Relaxed crystal structures

Tl4MoO5 (I-4), relaxed in r2SCAN:
{"group": "I-4", "cell": {"a": 7.429, "c": 8.875}, "sites": [["Mo", "2a", 0, 0, 0], ["O", "2b", 0, 0, 0.5], ["Tl", "8g", 0.2301, 0.1295, 0.3521], ["O", "8g", 0.1935, -0.0142, 0.8835]]}

Tl4MoO5 (R3), relaxed in r2SCAN:
{"group": "R3", "cell": {"a": 7.098, "c": 17.865}, "sites": [["O", "3a", 0, 0, 0.042], ["Tl", "3a", 0, 0, 0.1767], ["Tl", "9b", 0.2903, -0.0553, 0.0114], ["Mo", "3a", 0, 0, 0.5259], ["O", "3a", 0, 0, 0.6257], ["O", "9b", 0.2416, 1.0144, 0.4924]]}

Tl4MoO5 (P63), relaxed in r2SCAN:
{"group": "P6_3", "cell": {"a": 7.107, "c": 11.942}, "sites": [["O", "2a", 0, 0, 0.065], ["Tl", "2a", 0, 0, 0.2599], ["Tl", "6c", 0.2774, 0.9356, 0.0043], ["Mo", "2b", "1/3", "2/3", 0.2715], ["O", "2b", "1/3", "2/3", 0.42], ["O", "6c", 0.5817, 0.6997, 0.2193]]}

Tl4MoO5 (P21), relaxed in r2SCAN:
{"group": "P2_1", "cell": {"a": 6.757, "b": 11.186, "c": 7.068, "beta": 113.63}, "sites": [["Tl", "2a", 0.0029, 0, 0.1999], ["Tl", "2a", 0.1526, 0.7277, 0.4929], ["Tl", "2a", 0.2095, 0.9785, 0.805], ["Tl", "2a", 0.4126, 0.4209, 0.6289], ["Mo", "2a", 0.2565, 0.2582, 0.1507], ["O", "2a", 0.0196, 0.2527, 0.2022], ["O", "2a", 0.0788, 0.5268, 0.5169], ["O", "2a", 0.1917, 0.2378, 0.8839], ["O", "2a", 0.3889, 0.3966, 0.2357], ["O", "2a", 0.4314, 0.1411, 0.2916]]}

Tl4MoO5 (R3c), relaxed in r2SCAN:
{"group": "R3c", "cell": {"a": 7.116, "c": 36.096}, "sites": [["O", "6a", 0, 0, 0.021], ["Tl", "6a", 0, 0, 0.0881], ["Tl", "18b", 0.7156, 0.0594, 0.0051], ["Mo", "6a", 0, 0, 0.2602], ["O", "6a", 0, 0, 0.3094], ["O", "18b", 0.0264, 0.2456, 0.2431]]}

Tl4MoO5 (Cc), relaxed in r2SCAN:
{"group": "Cc", "cell": {"a": 13.285, "b": 6.703, "c": 10.727, "beta": 100.64}, "sites": [["Tl", "4a", 0, 0.3792, 0], ["Tl", "4a", 0.1607, 0.2745, 0.7759], ["Tl", "4a", 0.2267, 0.2694, 0.4625], ["Tl", "4a", 0.303, 0.2265, 0.1097], ["Mo", "4a", 0.4534, 0.3446, 0.7979], ["O", "4a", 0.1757, 0.4028, 0.978], ["O", "4a", 0.3738, 0.253, 0.9003], ["O", "4a", 0.3754, 0.413, 0.6514], ["O", "4a", 0.5236, 0.4448, 0.3659], ["O", "4a", 0.541, 0.157, 0.7718]]}

Tl4MoO5 (P31c), relaxed in r2SCAN:
{"group": "P31c", "cell": {"a": 7.074, "c": 11.91}, "sites": [["O", "2a", 0, 0, 0.065], ["Tl", "2a", 0, 0, 0.2602], ["Tl", "6c", 0.2859, 0.9425, 0.006], ["Mo", "2b", "1/3", "2/3", 0.2763], ["O", "2b", "1/3", "2/3", 0.4258], ["O", "6c", 0.5766, 0.6834, 0.2256]]}

Na4MoO5 (F-43m), relaxed in r2SCAN:
{"group": "F-43m", "cell": {"a": 9.228}, "sites": [["Mo", "4a", 0, 0, 0], ["O", "4b", 0.5, 0.5, 0.5], ["O", "16e", 0.1112, 0.1112, 0.1112], ["Na", "16e", 0.3705, 0.3705, 0.3705]]}

La2MoO6 (Ccce), relaxed in r2SCAN:
{"group": "Ccce", "origin": 1, "cell": {"a": 5.795, "b": 16.06, "c": 5.804}, "sites": [["Mo", "4a", 0, 0, 0], ["La", "8f", 0, 0.3271, 0], ["O", "8h", 0.25, 0.25, 0.2561], ["O", "16i", 0.168, 0.0704, 0.1671]]}
